Relaxed surfaces of CoTi2O5 (Cmcm)

Miller indices refer to the conventional cell with roughly a = 3.7 Å, b = 9.7 Å, c = 10.1 Å. A slab's termination, or an adsorbate's site, needn't be the most stable one. Unless it was free, the lattice is the bulk crystal's, which may come from another functional.

A (110) slab with NH3 added as an adsorbate (Co8H3NO40Ti16), relaxed in r2SCAN+U with the first 18 atoms held:
68
Lattice="5.2204 0 0 0 10.1138 0 0 0 27.3219" pbc="T T F"
O 2.633 0.543 6.156
O 2.641 4.525 6.151
O 1.775 7.589 6.387
Co 1.66 2.527 6.606
O 0.294 1.111 6.802
O 0.3 3.954 6.801
Ti 1.278 5.77 6.832
Ti 1.275 9.401 6.832
O 4.734 6.17 7.332
O 4.732 9.005 7.328
Ti 3.907 0.659 7.517
Ti 3.908 4.408 7.514
O 3.225 2.532 7.923
Co 3.466 7.589 7.851
O 2.254 5.749 8.343
O 2.254 9.425 8.344
O 4.153 0.569 9.538
O 4.153 4.497 9.54
O 3.284 7.583 9.948
Co 3.044 2.54 9.965
Ti 2.543 5.739 10.277
Ti 2.552 9.433 10.286
O 1.72 1.127 10.446
O 1.717 3.938 10.47
O 0.903 6.186 10.905
O 0.909 8.995 10.906
Ti 0.066 0.691 11.059
Ti 0.067 4.378 11.101
O 4.568 2.536 11.384
Co 4.812 7.593 11.358
O 3.675 5.642 11.788
O 3.692 9.519 11.777
O 0.283 0.639 13.022
O 0.281 4.436 13.072
O 4.594 7.59 13.419
Co 4.396 2.558 13.476
Ti 3.86 5.726 13.709
Ti 3.902 9.447 13.732
O 3.07 1.149 13.902
O 3.072 3.937 14.04
O 2.215 6.191 14.32
O 2.241 9.008 14.308
Ti 1.427 0.71 14.509
Ti 1.423 4.388 14.664
Co 0.919 7.614 14.804
O 0.706 2.535 14.92
O 4.993 5.667 15.257
O 5.03 9.547 15.258
O 1.746 0.607 16.435
O 1.605 4.49 16.601
O 0.735 7.579 16.855
Co 0.536 2.567 17
Ti 5.168 5.741 17.152
Ti 0.092 9.467 17.264
O 4.494 1.116 17.451
O 4.448 3.959 17.518
Ti 2.73 0.694 17.933
O 3.551 6.194 17.853
O 3.731 9.011 18.033
Ti 2.793 4.322 18.24
Co 2.29 7.679 18.175
O 2.182 2.457 18.35
O 1.367 9.546 18.642
O 1.154 5.798 18.781
H 0.705 5.585 19.607
N 3.165 4.408 20.144
H 3.168 3.569 20.708
H 3 5.21 20.734

A (110) slab with NH3 added as an adsorbate (Co8H3NO40Ti16, net moment 2 μB), relaxed in r2SCAN+U with the first 18 atoms held:
68
Lattice="5.2204 0 0 0 10.1138 0 0 0 27.3219" pbc="T T F"
O 2.633 0.543 6.156
O 2.641 4.525 6.151
O 1.775 7.589 6.387
Co 1.66 2.527 6.606
O 0.294 1.111 6.802
O 0.3 3.954 6.801
Ti 1.278 5.77 6.832
Ti 1.275 9.401 6.832
O 4.734 6.17 7.332
O 4.732 9.005 7.328
Ti 3.907 0.659 7.517
Ti 3.908 4.408 7.514
O 3.225 2.532 7.923
Co 3.466 7.589 7.851
O 2.254 5.749 8.343
O 2.254 9.425 8.344
O 4.153 0.569 9.538
O 4.153 4.497 9.54
O 3.287 7.588 9.944
Co 3.043 2.532 9.967
Ti 2.556 5.749 10.289
Ti 2.552 9.429 10.292
O 1.72 1.123 10.462
O 1.721 3.94 10.454
O 0.908 6.188 10.9
O 0.904 8.99 10.902
Ti 0.063 0.679 11.065
Ti 0.068 4.383 11.064
O 4.578 2.531 11.382
Co 4.81 7.589 11.368
O 3.688 5.668 11.791
O 3.684 9.51 11.791
O 0.276 0.61 13.039
O 0.295 4.454 13.029
O 4.625 7.589 13.438
Co 4.39 2.529 13.456
Ti 3.918 5.751 13.752
Ti 3.903 9.434 13.766
O 3.065 1.132 13.942
O 3.081 3.936 13.921
O 2.236 8.998 14.349
O 2.264 6.19 14.352
Ti 1.415 0.68 14.53
Ti 1.435 4.372 14.522
O 0.697 2.538 14.88
Co 0.943 7.595 14.889
O 5.067 5.649 15.281
O 5.012 9.513 15.296
O 1.641 0.665 16.477
O 1.761 4.404 16.464
Co 0.492 2.484 16.961
O 0.826 7.618 16.961
Ti 0.145 5.74 17.274
Ti 5.188 9.464 17.351
O 4.373 1.091 17.458
O 4.53 3.925 17.487
Ti 2.776 4.339 17.945
Ti 2.6 0.699 17.987
O 3.79 6.121 18.012
O 3.507 8.974 17.994
O 2.195 2.557 18.413
Co 2.303 7.437 18.375
O 1.44 5.657 18.681
O 1.145 9.778 18.754
H 3.925 7.832 20.229
N 2.936 7.603 20.271
H 2.448 8.374 20.713
H 2.814 6.765 20.828

A (110) slab with NH3 added as an adsorbate (Co8H3NO40Ti16), relaxed in r2SCAN+U with the first 18 atoms held:
68
Lattice="5.2204 0 0 0 10.1138 0 0 0 27.3219" pbc="T T F"
O 2.633 0.543 6.156
O 2.641 4.525 6.151
O 1.775 7.589 6.387
Co 1.66 2.527 6.606
O 0.294 1.111 6.802
O 0.3 3.954 6.801
Ti 1.278 5.77 6.832
Ti 1.275 9.401 6.832
O 4.734 6.17 7.332
O 4.732 9.005 7.328
Ti 3.907 0.659 7.517
Ti 3.908 4.408 7.514
O 3.225 2.532 7.923
Co 3.466 7.589 7.851
O 2.254 5.749 8.343
O 2.254 9.425 8.344
O 4.153 0.569 9.538
O 4.153 4.497 9.54
O 3.286 7.585 9.944
Co 3.043 2.534 9.966
Ti 2.555 5.744 10.289
Ti 2.551 9.428 10.288
O 1.721 1.124 10.453
O 1.72 3.939 10.457
O 0.909 6.187 10.906
O 0.905 8.99 10.899
Ti 0.066 0.683 11.059
Ti 0.068 4.383 11.074
O 4.575 2.533 11.379
Co 4.809 7.588 11.366
O 3.686 5.659 11.794
O 3.684 9.511 11.785
O 0.283 0.618 13.024
O 0.295 4.442 13.043
O 4.609 7.593 13.433
Co 4.388 2.54 13.457
Ti 3.901 9.44 13.747
Ti 3.903 5.728 13.752
O 3.064 1.138 13.909
O 3.074 3.934 13.964
O 2.244 9.001 14.344
O 2.254 6.184 14.366
Ti 1.419 0.699 14.516
Ti 1.421 4.38 14.575
Co 0.926 7.593 14.831
O 0.692 2.53 14.888
O 5.048 5.641 15.268
O 5.028 9.556 15.276
O 1.718 0.662 16.46
O 1.672 4.393 16.528
O 0.742 7.592 16.877
Co 0.515 2.541 16.971
Ti 0.078 5.722 17.276
Ti 0.066 9.468 17.287
O 4.467 1.119 17.494
O 4.435 3.947 17.474
Ti 2.694 0.711 17.965
O 3.649 6.181 17.955
O 3.689 9.011 18.028
Ti 2.738 4.361 18.066
Co 2.308 7.608 18.171
O 2.17 2.491 18.425
O 1.268 5.634 18.705
O 1.338 9.569 18.663
H 4.471 4.785 20.121
N 3.528 4.411 20.184
H 3.567 3.496 20.616
H 2.974 5.028 20.765

A (110) slab with NH3 added as an adsorbate (Co8H3NO40Ti16), relaxed in r2SCAN+U with the first 18 atoms held:
68
Lattice="5.2204 0 0 0 10.1138 0 0 0 27.3219" pbc="T T F"
O 2.633 0.543 6.156
O 2.641 4.525 6.151
O 1.775 7.589 6.387
Co 1.66 2.527 6.606
O 0.294 1.111 6.802
O 0.3 3.954 6.801
Ti 1.278 5.77 6.832
Ti 1.275 9.401 6.832
O 4.734 6.17 7.332
O 4.732 9.005 7.328
Ti 3.907 0.659 7.517
Ti 3.908 4.408 7.514
O 3.225 2.532 7.923
Co 3.466 7.589 7.851
O 2.254 5.749 8.343
O 2.254 9.425 8.344
O 4.153 0.569 9.538
O 4.153 4.497 9.54
O 3.287 7.588 9.94
Co 3.044 2.532 9.969
Ti 2.556 5.749 10.291
Ti 2.554 9.427 10.29
O 1.722 1.123 10.462
O 1.721 3.94 10.458
O 0.906 6.189 10.896
O 0.904 8.987 10.892
Ti 0.067 0.676 11.062
Ti 0.067 4.388 11.062
O 4.582 2.531 11.383
Co 4.809 7.588 11.364
O 3.684 5.674 11.792
O 3.684 9.501 11.791
O 0.289 0.593 13.03
O 0.289 4.469 13.031
O 4.632 7.587 13.437
Co 4.392 2.531 13.45
Ti 3.92 5.753 13.763
Ti 3.92 9.421 13.762
O 3.081 1.123 13.921
O 3.08 3.938 13.917
O 2.262 6.188 14.371
O 2.26 8.986 14.366
Ti 1.435 0.678 14.515
Ti 1.435 4.382 14.515
O 0.706 2.53 14.85
Co 0.936 7.587 14.921
O 5.049 5.669 15.294
O 5.048 9.505 15.294
O 1.709 0.678 16.455
O 1.71 4.38 16.455
Co 0.505 2.529 16.921
O 0.781 7.587 17.02
Ti 0.063 5.684 17.331
Ti 0.064 9.487 17.33
O 4.445 1.131 17.422
O 4.445 3.928 17.416
Ti 2.692 0.737 17.958
Ti 2.692 4.32 17.958
O 3.667 6.118 18.078
O 3.665 9.053 18.072
Co 2.355 7.585 18.347
O 2.205 2.529 18.43
O 1.269 5.414 18.714
O 1.267 9.759 18.715
N 1.919 7.586 20.389
H 1.361 6.751 20.53
H 1.364 8.423 20.532
H 2.694 7.583 21.039
